Relaxed point defects in Ni2HfSn (Fm-3m)

Each is one defect in a periodic cell, named by the atoms that it adds and removes. Nearby atoms may have rearranged, and its site needn't be the most stable one. Unless it was free, the lattice is the bulk crystal's, which may come from another functional.

One interstitial H atom (HHf8Ni16Sn8), relaxed in r2SCAN with the lattice free:
33
Lattice="6.2015 -0.0281 -6.2621 -6.2015 -6.2621 -0.0281 -6.2015 -0.0281 -6.2621" pbc="T T T"
Ni -4.655 -4.732 -11.008
Ni -1.51 -1.618 -10.969
Hf -6.186 -3.19 -9.397
Sn -3.087 -3.172 -9.415
Hf -3.063 -0.047 -9.398
Sn 0.015 -0.044 -9.396
Ni -7.746 -4.735 -7.852
Ni -4.626 -4.735 -7.852
Ni -1.637 -4.735 -7.852
Ni -4.655 -1.58 -7.855
Ni -1.516 -1.628 -7.821
Ni 1.546 -1.628 -7.821
Hf -12.388 -6.289 -6.298
Hf -6.186 -6.28 -6.307
Hf -9.265 -3.161 -6.278
Sn -6.186 -3.164 -6.281
Hf -3.108 -3.161 -6.278
Sn -3.084 -0.036 -6.261
Sn 3.115 -0.036 -6.261
Sn 0.015 -3.084 -6.201
Ni -7.717 -4.738 -4.697
Ni -4.655 -4.738 -4.697
Ni -1.516 -4.704 -4.746
Ni -4.661 -1.59 -4.707
Ni -1.603 -1.59 -4.707
Ni 1.634 -1.59 -4.707
Sn -3.084 -3.144 -3.153
Sn 0.015 -0.096 -3.213
Hf -6.186 -3.152 -3.145
Hf -3.108 -0.019 -3.136
H -6.186 -4.707 -1.59
Ni -4.534 -4.707 -1.59
Ni -1.516 -1.552 -1.593

One Hf vacancy (Hf15Ni32Sn16), relaxed in r2SCAN:
63
Lattice="-6.227 6.227 -6.227 6.227 6.227 -6.227 6.227 -6.227 -6.227" pbc="T T T"
Ni 4.733 4.733 -14.081
Hf 3.138 3.138 -12.454
Sn 6.227 3.113 -12.454
Sn 3.113 6.227 -12.454
Ni 4.6 1.494 -10.96
Ni 7.854 1.494 -10.96
Ni 1.494 4.6 -10.96
Ni 1.494 7.854 -10.96
Ni 1.661 1.661 -10.793
Ni 4.733 4.733 -10.827
Sn 0 0 -9.547
Hf 6.227 3.089 -9.365
Hf 3.089 6.227 -9.365
Hf 3.138 0 -9.316
Sn 6.227 0 -9.34
Hf 9.316 0 -9.316
Hf 0 3.138 -9.316
Sn 3.113 3.113 -9.34
Sn 0 6.227 -9.34
Hf 0 9.316 -9.316
Ni 1.494 -1.494 -7.854
Ni -1.494 1.494 -7.854
Ni 1.494 1.494 -7.854
Ni 4.566 4.566 -7.888
Ni 4.733 -1.627 -7.721
Ni 7.721 -1.627 -7.721
Ni 4.733 1.627 -7.721
Ni 7.721 1.627 -7.721
Ni -1.627 4.733 -7.721
Ni 1.627 4.733 -7.721
Ni -1.627 7.721 -7.721
Ni 1.627 7.721 -7.721
Sn 6.227 -3.32 -6.227
Hf 3.089 -3.089 -6.227
Hf 0 0 -6.227
Sn 3.113 0 -6.227
Hf 6.227 0 -6.227
Hf -3.089 3.089 -6.227
Sn 0 3.113 -6.227
Hf 3.089 3.089 -6.227
Sn 6.227 3.32 -6.227
Sn -3.32 6.227 -6.227
Hf 0 6.227 -6.227
Sn 3.32 6.227 -6.227
Ni 4.733 -1.627 -4.733
Ni 4.733 1.627 -4.733
Ni -1.627 4.733 -4.733
Ni 1.627 4.733 -4.733
Ni 4.566 -4.566 -4.566
Ni 1.494 -1.494 -4.6
Ni -1.494 1.494 -4.6
Ni 1.494 1.494 -4.6
Ni -4.566 4.566 -4.566
Ni 4.566 4.566 -4.566
Sn 3.113 -3.113 -3.113
Hf 3.138 0 -3.138
Sn -3.113 3.113 -3.113
Hf 0 3.138 -3.138
Sn 3.113 3.113 -3.113
Sn 0 0 -2.907
Ni 1.661 -1.661 -1.661
Ni -1.661 1.661 -1.661
Ni 1.661 1.661 -1.661
